Relaxed point defects in CaCdW2O8 (I-4)

Each is one defect in a periodic cell, named by the atoms that it adds and removes. Nearby atoms may have rearranged, and its site needn't be the most stable one. Unless it was free, the lattice is the bulk crystal's, which may come from another functional.

Cd in place of one O atom (Ca5Cd6O39W10, charge +2), loosely relaxed in r2SCAN:
60
Lattice="-7.82 -2.6067 5.6169 -7.82 -2.6067 -5.6169 2.6067 -7.82 5.6169" pbc="T T T"
O -9.178 -3.645 -3.857
W -5.171 -2.335 -2.959
Cd -7.864 -5.281 -2.857
O -11.305 -3.867 -1.851
O -6.015 -3.553 -1.9
O -6.615 -6.854 -1.048
O -8.502 -4.065 -1.023
O -3.462 -3.807 -0.838
W -7.834 -2.611 -0.173
W -7.775 -7.916 -0.073
Ca -10.376 -5.21 -0.007
Ca -0.031 -0.092 0.06
Ca -5.285 -5.016 0.228
W -2.573 -2.676 0.194
O -8.997 -6.997 0.849
O -6.561 -3.223 0.926
O -3.813 -1.629 1.025
O -6.655 -8.757 1.05
O -1.323 -3.685 1.094
O -3.952 -6.727 1.168
O -3.922 -9.424 1.69
O -9.148 -9.603 1.816
O -1.426 -6.304 1.786
O -6.649 -5.945 1.822
O -3.779 -4.146 1.847
O -11.712 -5.998 1.921
O -9.073 -4.459 1.984
W -7.875 -10.557 2.67
W -2.539 -5.175 2.701
Cd -10 -7.828 2.784
Cd -5.337 -7.82 2.773
Cd -5.227 -2.517 2.784
Cd -12.626 -7.957 2.882
W -7.807 -5.224 2.97
O -7.045 -9.391 3.741
O -1.812 -8.951 3.712
O -8.578 -6.605 3.841
O -3.478 -6.213 3.785
O -1.563 -4.116 3.783
O -6.868 -3.948 3.888
O -6.111 -6.442 4.445
O -4.503 -9.01 4.588
O -4.398 -3.691 4.602
O -11.661 -11.093 4.66
O -0.792 -6.598 4.661
O -9.498 -4.211 4.696
O -9.737 -9.104 4.777
W -5.235 -5.114 5.327
Ca -7.756 -7.932 5.633
Ca -2.682 -7.773 5.607
W -10.549 -10.267 5.832
O -4 -5.924 6.306
O -6.55 -9.81 6.452
O -9.354 -11.433 6.588
O -6.391 -4.508 6.597
O -6.429 -7.267 7.548
O -3.955 -8.551 7.627
Cd -7.79 -10.525 8.401
W -5.273 -8.007 8.674
O -6.105 -9.425 9.424

Cd in place of one O atom (Ca5Cd6O39W10, charge +3, atomic moments summing to 0.7 μB), loosely relaxed in r2SCAN:
60
Lattice="-7.82 -2.6067 5.6169 -7.82 -2.6067 -5.6169 2.6067 -7.82 5.6169" pbc="T T T"
O -9.221 -3.61 -3.851
W -5.194 -2.352 -2.965
Cd -7.931 -5.219 -2.878
O -11.327 -3.844 -1.856
O -6.015 -3.63 -1.935
O -6.469 -6.917 -0.989
O -8.523 -4.038 -1.012
O -3.447 -3.885 -0.884
W -7.764 -7.896 -0.067
Ca -10.38 -5.193 -0.023
Ca -0.059 -0.146 0.07
Ca -5.282 -5.014 0.239
W -2.595 -2.716 0.158
O -9.002 -6.983 0.837
O -6.559 -3.227 0.93
O -3.842 -1.666 0.959
O -6.7 -8.783 1.072
O -1.32 -3.673 1.086
O -3.956 -6.71 1.253
O -3.927 -9.438 1.668
O -1.451 -6.32 1.777
O -6.648 -5.953 1.817
O -3.746 -4.144 1.844
O -9.211 -9.588 1.856
O -11.713 -5.978 1.902
O -9.071 -4.448 1.96
W -7.901 -10.508 2.689
Cd -12.74 -7.965 2.744
W -2.525 -5.17 2.722
Cd -5.196 -2.539 2.749
Cd -5.368 -7.849 2.773
Cd -10.031 -7.742 2.772
W -7.807 -5.213 2.952
O -1.837 -8.972 3.708
O -7.074 -9.354 3.771
O -8.54 -6.605 3.832
O -3.45 -6.174 3.848
O -1.494 -4.128 3.779
O -6.841 -3.971 3.889
O -6.054 -6.475 4.463
O -4.476 -9.056 4.557
O -4.359 -3.71 4.555
O -11.763 -10.968 4.7
O -0.738 -6.59 4.653
O -9.507 -4.251 4.675
O -9.792 -9.057 4.789
W -5.193 -5.122 5.297
W -5.233 -10.42 5.466
Ca -2.669 -7.774 5.612
Ca -7.735 -7.894 5.653
W -10.558 -10.208 5.88
O -3.976 -5.903 6.364
O -6.525 -9.74 6.48
O -6.373 -4.5 6.543
O -9.37 -11.413 6.577
O -3.933 -8.564 7.675
O -6.343 -7.166 7.686
Cd -7.84 -10.572 8.354
W -5.245 -8.109 8.77
O -6.078 -9.579 9.307

Cd in place of one O atom (Ca5Cd6O39W10, charge +1, atomic moments summing to 0.9 μB), loosely relaxed in r2SCAN:
60
Lattice="-7.82 -2.6067 5.6169 -7.82 -2.6067 -5.6169 2.6067 -7.82 5.6169" pbc="T T T"
O -9.139 -3.615 -3.828
W -5.171 -2.343 -2.911
Cd -7.858 -5.335 -2.84
O -6 -3.597 -1.882
O -11.255 -3.859 -1.832
O -6.748 -6.77 -1.038
O -8.505 -4.054 -1.018
O -3.478 -3.774 -0.838
W -7.831 -2.61 -0.157
W -7.786 -7.904 -0.037
Ca -10.384 -5.217 -0.002
Ca 0.002 -0.076 0.056
Ca -5.292 -5.039 0.173
W -2.58 -2.644 0.18
O -9.007 -6.992 0.894
O -6.563 -3.244 0.935
O -3.947 -6.786 1.037
O -3.815 -1.63 1.046
O -6.615 -8.739 1.05
O -1.344 -3.643 1.091
O -3.91 -9.434 1.722
O -9.078 -9.592 1.812
O -1.413 -6.236 1.794
O -6.628 -5.967 1.82
O -3.837 -4.19 1.829
O -11.739 -5.96 1.901
O -9.075 -4.463 1.967
W -7.822 -10.531 2.705
W -2.585 -5.177 2.7
Cd -12.634 -8 2.822
Cd -10.04 -7.842 2.821
Cd -5.294 -7.802 2.764
Cd -5.239 -2.476 2.79
W -7.81 -5.24 2.948
O -3.53 -6.28 3.729
O -6.996 -9.357 3.775
O -1.789 -8.967 3.767
O -1.693 -4.069 3.796
O -8.594 -6.591 3.851
O -6.889 -3.963 3.874
O -6.131 -6.459 4.45
O -11.512 -11.351 4.621
O -4.472 -9.029 4.593
O -4.42 -3.686 4.572
O -9.663 -9.198 4.742
O -0.837 -6.543 4.657
O -9.509 -4.163 4.692
W -5.257 -5.108 5.302
Ca -2.681 -7.774 5.637
Ca -7.749 -7.908 5.667
W -10.52 -10.355 5.767
O -3.989 -5.899 6.252
O -6.536 -9.8 6.482
O -9.307 -11.398 6.649
O -6.393 -4.492 6.581
O -3.925 -8.532 7.595
O -6.47 -7.181 7.561
Cd -7.805 -10.494 8.42
W -5.287 -8.04 8.65
O -6.148 -9.393 9.476

Cd in place of one W atom (Ca5Cd6O40W9, charge -4), loosely relaxed in r2SCAN:
60
Lattice="-7.82 -2.6067 5.6169 -7.82 -2.6067 -5.6169 2.6067 -7.82 5.6169" pbc="T T T"
O -9.254 -3.45 -3.911
Cd -7.847 -5.131 -2.712
W -5.326 -2.468 -2.644
O -11.517 -3.916 -1.899
O -6.021 -3.917 -1.789
O -9.062 -3.843 -1.332
O -3.358 -3.912 -1.042
O -7.101 -6.504 -0.843
W -2.574 -2.573 -0.12
Ca -5.242 -5.26 0.028
Ca -10.473 -5.183 -0.036
Cd -7.818 -2.606 -0.003
W -7.788 -7.851 0.107
O -3.918 -1.887 0.835
O -3.834 -7.02 0.928
O -1.38 -3.404 0.927
O -6.474 -8.691 0.989
O -9.124 -7.07 1.034
O -14.381 -6.946 0.991
O -6.582 -3.848 1.327
O -3.773 -9.576 1.703
O -1.343 -5.993 1.819
O -9.129 -4.404 1.779
O -3.871 -4.434 1.82
O -8.929 -9.702 1.913
O -6.51 -6.303 1.894
O -11.925 -5.939 1.911
W -7.68 -5.098 2.637
Cd -5.292 -2.633 2.706
Cd -10.425 -7.822 2.805
W -2.607 -5.214 2.806
Cd -5.186 -7.9 2.905
W -7.706 -10.564 2.975
O -12.309 -9.316 3.696
O -1.512 -9.121 3.719
O -8.548 -6.317 3.698
O -7.012 -9.113 3.83
O -3.387 -6.478 3.792
O -1.827 -3.947 3.791
O -6.972 -4.041 3.907
O -3.971 -9.189 4.282
O -11.299 -11.773 4.62
O -9.675 -9.125 4.576
O -9.552 -3.863 4.621
O -0.8 -6.44 4.678
O -4.413 -3.989 4.683
O -5.935 -6.527 4.775
W -10.458 -10.46 5.503
Ca -13.032 -13.031 5.615
Ca -7.791 -7.772 5.647
Ca -2.557 -7.85 5.581
W -5.247 -5.182 5.728
O -9.112 -11.147 6.454
O -3.91 -5.966 6.652
O -6.451 -9.185 6.943
O -3.901 -8.628 7.397
O -6.522 -6.727 7.508
Cd -7.738 -10.4 8.323
W -5.351 -7.932 8.252
O -6.06 -8.984 9.525

W in place of one O atom (Ca5Cd5O39W11, charge +2), loosely relaxed in r2SCAN:
60
Lattice="-7.82 -2.6067 5.6169 -7.82 -2.6067 -5.6169 2.6067 -7.82 5.6169" pbc="T T T"
O -9.228 -3.615 -3.88
Cd -8.074 -5.274 -2.818
W -5.321 -2.407 -2.69
O -6.029 -4.103 -2.072
O -11.249 -3.856 -1.83
O -6.431 -6.705 -1.014
O -8.564 -4.132 -0.877
O -3.601 -3.606 -0.906
W -7.567 -7.939 -0.163
W -7.867 -2.673 -0.118
Ca -10.446 -5.353 0.05
Ca -5.255 -5.039 0.107
W -2.637 -2.558 0.163
O -8.746 -6.949 0.704
O -1.424 -3.648 0.998
O -6.608 -3.292 0.987
O -3.879 -1.565 1.048
O -6.567 -8.799 1.063
O -3.837 -6.713 1.239
O -3.828 -9.477 1.742
O -1.432 -6.297 1.834
O -6.533 -6.028 1.812
O -3.858 -4.144 1.8
O -12.019 -6.06 1.937
O -9.1 -4.44 1.896
O -9.075 -9.492 1.963
W -12.999 -7.981 2.116
W -2.672 -5.209 2.666
W -7.822 -10.49 2.754
Cd -5.318 -7.842 2.77
W -7.867 -5.367 2.796
Cd -5.21 -2.509 2.774
W -12.773 -10.343 3.214
Cd -10.445 -8.046 3.172
O -1.771 -8.959 3.717
O -8.656 -6.703 3.683
O -1.765 -4.074 3.707
O -3.634 -6.15 3.836
O -6.825 -9.457 3.853
O -6.938 -4.218 3.867
O -4.177 -9.463 4.401
O -6.039 -6.721 4.587
O -11.523 -11.074 4.72
O -0.805 -6.537 4.65
O -9.574 -4.085 4.675
O -4.574 -3.601 4.659
O -9.501 -9.175 4.874
W -5.34 -5.157 5.218
Ca -2.586 -7.674 5.645
Ca -7.827 -2.679 5.587
Ca -7.729 -7.839 5.7
W -10.378 -10.271 5.943
O -3.886 -5.828 6.33
O -6.422 -9.623 6.518
O -6.668 -4.557 6.458
O -9.189 -11.411 6.629
O -3.884 -8.436 7.624
O -6.305 -6.955 7.585
Cd -7.686 -10.426 8.455
O -6.173 -9.06 9.504

W in place of one O atom (Ca5Cd5O39W11, charge +4), loosely relaxed in r2SCAN:
60
Lattice="-7.82 -2.6067 5.6169 -7.82 -2.6067 -5.6169 2.6067 -7.82 5.6169" pbc="T T T"
O -9.251 -3.189 -3.64
Cd -8.09 -5.245 -2.839
W -5.275 -2.592 -2.779
O -11.281 -3.763 -1.735
O -6.263 -3.339 -1.444
O -6.97 -6.432 -1.164
O -3.476 -3.89 -1.091
O -8.694 -3.974 -1.014
W -7.871 -7.661 -0.19
W -2.624 -2.569 -0.191
Ca -5.346 -10.344 0.009
Ca -5.049 -5.298 0.008
Ca -10.441 -5.237 0.002
W -7.658 -3.019 0.098
O -6.595 -8.443 0.77
O -3.787 -7.147 0.765
O -9.01 -6.86 0.949
O -1.408 -3.288 0.897
O -3.828 -1.859 0.904
O -14.521 -6.98 1.131
O -6.281 -3.527 1.13
O -8.761 -4.099 1.679
O -12.092 -6.347 1.789
O -1.368 -6.155 1.846
O -3.937 -9.586 1.923
O -8.983 -9.455 1.935
O -6.485 -6.026 1.963
O -3.782 -4.657 2.004
Cd -5.225 -7.801 2.56
Cd -10.442 -7.8 2.729
W -7.747 -5.155 2.83
Cd -4.974 -2.62 2.781
W -7.798 -10.214 3.045
W -2.578 -5.489 2.99
O -12.172 -9.052 3.642
O -1.71 -9.187 3.698
O -8.745 -6.353 3.693
O -3.503 -6.843 3.837
O -6.793 -8.931 3.944
O -1.802 -4.104 3.893
O -6.858 -4.21 4.092
O -11.334 -11.656 4.36
O -9.479 -9.221 4.542
O -0.885 -6.401 4.522
O -9.606 -3.861 4.513
O -4.44 -3.834 4.727
O -6.064 -6.556 4.8
W -10.347 -10.554 5.422
Ca -8.197 -7.705 5.617
Ca -2.218 -7.798 5.696
W -5.412 -4.983 5.67
W -5.264 -8.02 5.889
O -4.239 -6.238 6.404
O -6.24 -9.58 6.497
O -9.264 -11.434 6.557
O -3.831 -8.591 7.3
O -6.533 -7.27 7.345
Cd -7.772 -10.378 8.332
W -5.123 -7.87 8.479
O -6.055 -9.14 9.34

W in place of one O atom (Ca5Cd5O39W11, charge -2), loosely relaxed in r2SCAN:
60
Lattice="-7.82 -2.6067 5.6169 -7.82 -2.6067 -5.6169 2.6067 -7.82 5.6169" pbc="T T T"
O -9.101 -3.403 -3.718
Cd -7.817 -5.154 -2.768
W -5.134 -2.685 -2.644
O -6.064 -4.009 -1.827
O -8.956 -3.821 -1.168
O -3.585 -3.765 -1.064
O -1.799 -1.17 -0.914
O -7 -6.54 -0.816
W -2.675 -2.506 -0.106
Ca -5.159 -5.321 -0.043
Ca -10.531 -5.209 -0.003
W -7.691 -7.747 0.279
W -8.09 -3.043 0.28
O -3.807 -7.14 0.739
O -6.307 -8.699 0.946
O -1.529 -3.376 0.941
O -3.863 -1.745 0.979
O -9.093 -6.847 1.1
O -6.591 -3.828 1.152
O -3.661 -9.808 1.825
O -8.762 -9.385 1.845
O -3.962 -4.465 1.84
O -6.65 -6.364 1.856
O -11.71 -6.036 1.909
O -9.151 -4.286 1.878
O -1.421 -5.987 1.955
Cd -4.774 -7.901 2.707
W -7.831 -5.262 2.7
Cd -5.294 -2.642 2.668
Cd -10.45 -7.827 2.778
W -7.645 -10.346 2.945
W -2.626 -5.052 2.889
O -12.154 -9.309 3.552
O -1.811 -3.701 3.725
O -8.849 -11.452 3.754
O -1.7 -9.094 3.83
O -8.761 -6.307 3.839
O -6.967 -4.136 3.782
O -6.852 -9.056 3.964
O -3.347 -6.205 4.043
O -11.214 -11.861 4.526
O -9.599 -9.015 4.557
O -4.416 -3.879 4.603
O -6.07 -6.564 4.743
O -0.683 -6.273 4.761
W -10.355 -10.487 5.33
W -5.217 -8.732 5.326
Ca -7.753 -2.6 5.544
W -5.224 -5.204 5.554
Ca -8.036 -7.692 5.711
Ca -2.353 -7.655 5.67
O -9.153 -11.163 6.452
O -6.5 -4.419 6.503
O -4.033 -6.019 6.642
O -6.67 -9.547 6.682
O -3.879 -8.686 7.112
O -6.755 -6.903 7.562
W -5.277 -7.863 8.095
Cd -7.875 -10.286 8.498
O -5.915 -9.147 9.199

W in place of one O atom (Ca5Cd5O39W11, charge +3, atomic moments summing to 0.8 μB), loosely relaxed in r2SCAN:
60
Lattice="-7.82 -2.6067 5.6169 -7.82 -2.6067 -5.6169 2.6067 -7.82 5.6169" pbc="T T T"
O -9.151 -3.599 -3.88
Cd -7.895 -5.38 -2.913
W -5.149 -2.508 -2.588
O -6.195 -3.335 -1.298
O -8.568 -4.122 -1.058
O -6.728 -6.793 -1.018
O -3.576 -3.528 -1.025
Ca -10.495 -5.181 -0.046
Ca -5.08 -5.19 0.002
W -2.596 -2.47 0.046
W -7.707 -7.803 0.13
W -7.723 -3.072 0.113
O -8.938 -6.701 0.94
O -1.368 -3.499 0.865
O -6.517 -8.851 1
O -3.802 -1.493 1.006
O -3.852 -6.962 1.097
O -6.469 -3.642 1.267
O -6.547 -6.318 1.699
O -3.815 -4.205 1.714
O -8.9 -4.139 1.662
O -8.991 -9.306 1.756
O -1.406 -6.099 1.823
O -3.843 -9.707 1.967
O -11.855 -6.056 1.99
W -7.785 -10.415 2.616
W -7.825 -5.385 2.56
Cd -10.523 -7.823 2.707
W -2.664 -5.161 2.712
Cd -5.186 -7.937 2.76
Cd -5.095 -2.461 2.766
O -8.733 -6.527 3.558
O -8.654 -11.537 3.703
O -6.905 -9.322 3.702
O -12.225 -8.874 3.682
O -1.821 -8.833 3.675
O -1.862 -3.928 3.703
O -3.671 -6.214 3.796
O -6.793 -4.606 3.844
O -11.433 -11.502 4.624
O -9.751 -9.115 4.615
O -0.761 -6.261 4.635
O -9.562 -3.969 4.569
O -4.53 -3.734 4.682
O -6.015 -6.989 4.786
W -5.342 -5.204 5.301
Ca -8.11 -7.857 5.483
W -10.457 -10.378 5.649
Ca -2.356 -7.577 5.568
Ca -7.755 -2.707 5.608
W -5.213 -8.128 6.281
O -6.415 -9.607 6.417
O -4.177 -6.164 6.367
O -9.17 -11.264 6.515
O -6.473 -4.593 6.498
O -3.853 -8.561 7.617
O -6.619 -7.165 7.559
Cd -7.783 -10.335 8.364
W -5.271 -7.797 8.769
O -6.007 -9.339 9.37

W in place of one O atom (Ca5Cd5O39W11, charge +1, atomic moments summing to 0.9 μB), loosely relaxed in r2SCAN:
60
Lattice="-7.82 -2.6067 5.6169 -7.82 -2.6067 -5.6169 2.6067 -7.82 5.6169" pbc="T T T"
O -9.164 -3.549 -3.792
Cd -8.04 -5.295 -2.752
W -5.298 -2.433 -2.635
O -5.995 -4.129 -2.058
O -11.228 -3.848 -1.797
O -6.778 -6.617 -1.045
O -8.585 -4.062 -0.861
O -3.618 -3.603 -0.929
W -7.686 -7.863 -0.055
W -7.841 -2.665 -0.032
Ca -0.028 -0.041 0.016
Ca -10.461 -5.312 0.063
Ca -5.234 -5.136 0.05
W -2.634 -2.555 0.127
O -8.89 -6.945 0.891
O -3.835 -6.878 1.046
O -1.401 -3.557 1.019
O -6.58 -3.374 1.016
O -6.541 -8.711 1.06
O -3.852 -1.614 1.069
O -3.842 -9.513 1.814
O -6.545 -6.043 1.791
O -3.862 -4.267 1.76
O -9.012 -9.522 1.921
O -1.347 -6.123 1.856
O -12.006 -6.007 1.925
O -9.094 -4.397 1.915
W -12.941 -7.956 2.049
W -2.634 -5.193 2.712
W -7.782 -10.462 2.813
Cd -5.253 -7.832 2.781
W -7.864 -5.354 2.791
Cd -5.178 -2.515 2.788
Cd -10.415 -8.011 3.057
O -1.756 -8.938 3.739
O -8.68 -6.638 3.738
O -3.582 -6.317 3.738
O -1.821 -4.004 3.777
O -6.838 -9.369 3.895
O -6.936 -4.209 3.866
O -4.17 -9.456 4.495
O -11.401 -11.436 4.584
O -6.074 -6.723 4.572
O -4.489 -3.667 4.604
O -0.855 -6.464 4.683
O -9.586 -4.017 4.688
O -9.54 -9.196 4.789
W -5.388 -5.149 5.2
W -10.416 -10.414 5.738
Ca -7.764 -7.855 5.688
Ca -2.59 -7.699 5.651
O -3.892 -5.856 6.254
O -6.655 -4.489 6.46
O -9.151 -11.317 6.617
O -6.408 -9.597 6.588
O -3.82 -8.48 7.575
O -6.286 -6.952 7.58
Cd -7.746 -10.378 8.47
W -5.011 -7.834 8.736
O -6.177 -9.039 9.564

W in place of one O atom (Ca5Cd5O39W11, charge -1, atomic moments summing to 0.8 μB), loosely relaxed in r2SCAN:
60
Lattice="-7.82 -2.6067 5.6169 -7.82 -2.6067 -5.6169 2.6067 -7.82 5.6169" pbc="T T T"
O -9.141 -3.395 -3.738
Cd -7.833 -5.157 -2.787
W -5.155 -2.682 -2.658
O -6.076 -3.984 -1.801
O -8.92 -3.851 -1.196
O -3.563 -3.755 -1.057
O -1.845 -1.156 -0.938
O -6.994 -6.523 -0.848
W -2.682 -2.493 -0.087
Ca -5.147 -5.301 -0.021
Ca -10.526 -5.216 -0.008
W -7.693 -7.73 0.245
W -8.042 -3.071 0.231
O -3.789 -7.126 0.771
O -6.314 -8.689 0.908
O -1.49 -3.343 0.924
O -3.892 -1.752 0.994
O -9.075 -6.84 1.102
O -6.56 -3.798 1.163
O -3.707 -9.787 1.84
O -6.626 -6.348 1.84
O -3.924 -4.472 1.85
O -9.117 -4.273 1.839
O -8.783 -9.399 1.851
O -11.73 -6.032 1.896
O -1.398 -5.985 1.949
Cd -4.868 -7.886 2.665
W -7.82 -5.258 2.687
Cd -5.275 -2.665 2.7
Cd -10.424 -7.785 2.794
W -7.673 -10.356 2.946
W -2.62 -5.097 2.908
O -12.169 -9.269 3.643
O -1.808 -3.744 3.74
O -8.827 -11.491 3.778
O -1.772 -9.092 3.839
O -8.741 -6.315 3.816
O -6.975 -4.135 3.785
O -6.857 -9.066 3.943
O -3.367 -6.279 4.029
O -11.224 -11.835 4.525
O -9.594 -9.044 4.551
O -4.404 -3.916 4.606
O -0.692 -6.264 4.743
O -6.056 -6.574 4.762
W -5.203 -8.741 5.286
W -10.351 -10.49 5.364
W -5.212 -5.216 5.582
Ca -7.762 -2.622 5.551
Ca -8.039 -7.696 5.696
Ca -2.343 -7.643 5.688
O -9.154 -11.182 6.479
O -6.493 -4.42 6.518
O -6.651 -9.58 6.615
O -4.028 -6.028 6.694
O -3.974 -8.66 7.109
O -6.707 -6.91 7.555
W -5.25 -7.798 8.181
Cd -7.877 -10.305 8.456
O -5.911 -9.099 9.198

W in place of one Ca atom (Ca4Cd5O40W11, charge +4), loosely relaxed in r2SCAN:
60
Lattice="-7.82 -2.6067 5.6169 -7.82 -2.6067 -5.6169 2.6067 -7.82 5.6169" pbc="T T T"
O -9.029 -3.378 -3.659
Cd -7.93 -5.292 -2.732
W -5.367 -2.634 -2.656
O -4.105 -1.496 -1.884
O -6.181 -4.011 -1.813
O -3.456 -3.955 -1.099
O -8.907 -3.673 -0.994
O -7.093 -6.66 -0.841
O -1.526 -0.956 -0.7
W -2.59 -2.582 -0.273
Ca -5.206 -5.335 -0.029
Ca -10.546 -5.23 -0.017
W -7.827 -2.615 -0.005
W -7.795 -7.872 0.23
O -6.155 -8.96 0.624
O -1.479 -3.36 0.846
O -3.804 -1.891 0.803
O -3.742 -7.069 0.853
O -9.167 -6.993 1.042
O -6.766 -3.694 0.985
O -8.599 -9.476 1.727
O -12.267 -6.154 1.719
O -1.25 -5.916 1.846
O -3.975 -4.521 1.842
O -9.224 -4.279 1.774
O -6.711 -6.328 1.858
O -4.013 -9.648 1.973
W -7.851 -5.071 2.63
Cd -5.121 -2.707 2.691
Cd -10.431 -7.817 2.782
W -2.612 -5.217 2.786
Cd -5.115 -7.743 2.891
W -7.677 -10.401 2.957
O -7.09 -3.78 3.645
O -8.934 -11.542 3.724
O -3.312 -6.576 3.733
O -1.913 -3.853 3.725
O -6.861 -9.032 3.814
O -8.771 -6.009 3.842
O -12.11 -9.648 3.86
O -9.599 -9.084 4.512
O -4.134 -9.374 4.634
O -0.754 -6.359 4.713
O -4.466 -4.065 4.7
O -5.955 -6.371 4.785
O -11.521 -12.088 4.921
W -10.462 -10.457 5.342
Ca -2.502 -7.801 5.609
Ca -7.835 -7.707 5.594
W -5.25 -5.147 5.841
O -6.889 -4.069 6.238
O -9.24 -11.144 6.412
O -6.28 -9.361 6.61
O -3.887 -6.026 6.666
O -3.822 -8.757 7.399
O -6.342 -6.742 7.489
Cd -7.924 -10.339 8.305
W -5.2 -7.983 8.261
O -5.951 -9.288 9.278
W -5.227 -10.425 11.129

W in place of one Ca atom (Ca4Cd5O40W11, charge +3, atomic moments summing to 0.9 μB), loosely relaxed in r2SCAN:
60
Lattice="-7.82 -2.6067 5.6169 -7.82 -2.6067 -5.6169 2.6067 -7.82 5.6169" pbc="T T T"
O -9.264 -3.517 -3.491
Cd -7.938 -5.237 -2.752
W -5.24 -2.675 -2.601
O -6.177 -4.026 -1.822
O -4.015 -1.487 -1.805
O -3.51 -3.933 -1.133
O -7.058 -6.701 -0.869
O -8.921 -3.658 -0.909
O -1.581 -0.989 -0.75
W -2.66 -2.557 -0.276
Ca -5.21 -5.355 -0.039
Ca -10.526 -5.261 0.007
W -7.829 -2.611 0.056
W -7.729 -7.928 0.204
O -6.179 -9.019 0.64
O -3.714 -7.083 0.802
O -1.515 -3.352 0.798
O -3.867 -1.914 0.835
O -6.748 -3.702 1.023
O -9.049 -6.978 1.085
O -8.714 -9.505 1.72
O -12.145 -6.14 1.718
O -6.627 -6.33 1.83
O -1.262 -5.901 1.836
O -3.966 -4.532 1.834
O -9.214 -4.313 1.789
O -3.776 -9.526 2.13
W -7.847 -5.165 2.599
Cd -10.433 -7.824 2.739
Cd -5.13 -2.712 2.688
W -2.614 -5.215 2.794
Cd -5.107 -7.804 2.86
W -7.798 -10.368 3.015
O -7.089 -3.864 3.63
O -3.319 -6.58 3.729
O -1.909 -3.849 3.727
O -9.03 -11.548 3.809
O -12.125 -9.533 3.815
O -6.865 -9.016 3.798
O -8.743 -6.11 3.813
O -9.541 -9.1 4.488
O -4.129 -9.383 4.713
O -0.763 -6.367 4.689
O -5.992 -6.341 4.747
O -4.462 -4.07 4.687
O -11.462 -12.048 4.866
W -10.387 -10.479 5.342
Ca -2.522 -7.779 5.624
Ca -7.837 -7.685 5.579
W -5.319 -5.114 5.819
O -6.864 -4.019 6.253
O -9.178 -11.123 6.449
O -6.301 -9.34 6.644
O -4.002 -6.065 6.704
O -3.832 -8.726 7.409
O -6.424 -6.711 7.448
W -5.199 -7.871 8.217
Cd -7.916 -10.326 8.304
O -5.957 -9.17 9.252
W -5.219 -10.428 10.822
